Relaxed surfaces of YSc3O6 (Ia-3)

Miller indices refer to the conventional cell with roughly a = 10.0 Å. A slab's termination, or an adsorbate's site, needn't be the most stable one. Unless it was free, the lattice is the bulk crystal's, which may come from another functional.

A (111) slab (96 O, 48 Sc and 16 Y atoms), relaxed in r2SCAN:
160
Lattice="14.187 0 0 7.0935 12.2863 0 0 0 26.0485" pbc="T T F"
O 14.275 2.105 7.716
O 8.873 11.158 7.716
O 19.413 11.309 7.716
O 3.655 1.786 8.072
O 10.813 2.272 8.072
O 6.813 8.229 8.072
O 6.938 2.224 8.158
O 8.792 4.897 8.158
O 12.414 4.899 8.163
O 5.551 5.165 8.158
O 17.924 8.301 8.163
O 12.222 11.372 8.163
Y 0 0 8.351
Sc 8.9 2.852 8.556
Sc 5.113 3.153 8.556
Sc 7.267 6.282 8.556
Y 6.985 0.065 8.658
Sc 10.975 0.24 8.665
Sc 1.814 2.661 8.665
Sc 12.707 2.975 8.726
Y 10.638 6.016 8.658
Y 3.658 6.205 8.658
Sc 8.491 9.385 8.665
Sc 19.444 9.517 8.726
Sc 10.41 12.081 8.726
Sc 13.915 5.993 9.049
Sc 16.227 9.054 9.049
Sc 12.419 9.525 9.049
O 15.702 6.969 9.05
O 12.371 7.489 9.05
O 14.487 10.114 9.05
O 9.022 0.753 9.352
O 3.235 4.096 9.352
O 9.024 7.437 9.352
O 14.608 4.068 9.465
O 10.406 9.888 9.465
O 17.547 10.617 9.465
O 12.534 0.924 9.714
O 1.627 0.969 9.714
O 7.12 10.393 9.714
O 5.434 3.001 10.56
O 8.871 3.206 10.56
O 6.975 6.08 10.56
O 6.753 0.046 10.832
O 10.771 5.825 10.832
O 3.757 6.415 10.832
O 3.872 0.041 10.905
O 12.215 3.333 10.905
O 5.193 8.913 10.905
O 13.94 6.292 11.091
O 15.955 8.926 11.091
O 12.666 9.355 11.091
Sc 8.658 1.142 11.359
Sc 3.753 4.218 11.359
Sc 8.869 6.927 11.359
Sc 15.98 6.858 11.439
Sc 12.136 7.304 11.439
Sc 14.444 10.41 11.439
Y 7.093 4.095 11.594
Y 14.171 4.062 11.613
Y 17.77 10.242 11.613
Y 10.619 10.269 11.613
Sc 1.975 0.849 11.722
Sc 5.272 1.26 11.727
Sc 12.464 1.287 11.722
Sc 10.46 3.936 11.727
Sc 5.549 7.091 11.727
Sc 6.841 10.151 11.722
O 14.427 1.926 12.088
O 8.641 11.115 12.088
O 19.492 11.531 12.088
O 10.438 1.781 12.21
O 3.417 2.356 12.21
O 7.426 8.149 12.21
O 16.178 4.881 12.274
O 10.325 8.122 12.274
O 16.058 11.57 12.274
O 7.21 2.093 12.604
O 5.301 4.996 12.604
O 8.769 5.198 12.604
O 12.511 7.089 13.445
O 15.98 7.291 13.445
O 14.07 10.193 13.445
O 5.222 0.716 13.775
O 13.855 4.137 13.838
O 10.956 4.164 13.775
O 5.103 7.406 13.775
O 17.864 9.93 13.838
O 10.843 10.505 13.838
O 1.788 0.755 13.961
O 12.639 1.171 13.961
O 6.853 10.36 13.961
Sc 14.44 2.135 14.327
Sc 15.732 5.196 14.321
Sc 10.821 8.351 14.321
Sc 8.816 11 14.327
Sc 16.009 11.026 14.321
Sc 19.305 11.438 14.327
Y 3.51 2.045 14.436
Y 10.661 2.017 14.436
Y 7.109 8.224 14.436
Y 14.187 8.191 14.454
Sc 6.836 1.876 14.61
Sc 9.144 4.982 14.61
Sc 5.3 5.428 14.61
Sc 12.411 5.359 14.689
Sc 17.527 8.069 14.689
Sc 12.623 11.145 14.689
O 8.615 2.932 14.958
O 5.325 3.36 14.958
O 7.341 5.995 14.958
O 16.087 3.374 15.144
O 9.065 8.954 15.144
O 17.408 12.245 15.144
O 17.524 5.871 15.216
O 10.51 6.461 15.216
O 14.528 12.24 15.216
O 14.305 6.206 15.489
O 12.409 9.081 15.489
O 15.846 9.286 15.489
O 14.161 1.894 16.334
O 19.653 11.317 16.334
O 8.747 11.362 16.334
O 3.734 1.67 16.584
O 10.874 2.399 16.584
O 6.673 8.218 16.584
O 12.257 4.85 16.697
O 18.046 8.19 16.697
O 12.258 11.533 16.697
O 6.793 2.172 16.998
Sc 8.861 2.761 16.999
Sc 5.054 3.232 16.999
O 8.909 4.797 16.998
O 5.578 5.317 16.998
Sc 7.365 6.294 16.999
Sc 10.87 0.205 17.323
Sc 1.836 2.77 17.323
Sc 8.574 9.311 17.323
Sc 12.789 2.901 17.383
Y 17.623 6.082 17.39
Y 10.642 6.27 17.39
Sc 19.467 9.625 17.383
Sc 10.305 12.046 17.383
Y 14.296 12.221 17.39
Sc 14.013 6.005 17.493
Sc 16.167 9.134 17.493
Sc 12.38 9.434 17.493
Y 0 0 17.697
O 9.058 0.914 17.885
O 3.356 3.985 17.885
O 15.73 7.121 17.891
O 8.866 7.388 17.885
O 12.489 7.39 17.891
O 14.342 10.062 17.891
O 14.468 4.058 17.977
O 10.467 10.014 17.977
O 17.626 10.501 17.977
O 1.867 0.977 18.332
O 12.407 1.129 18.332
O 7.006 10.181 18.332
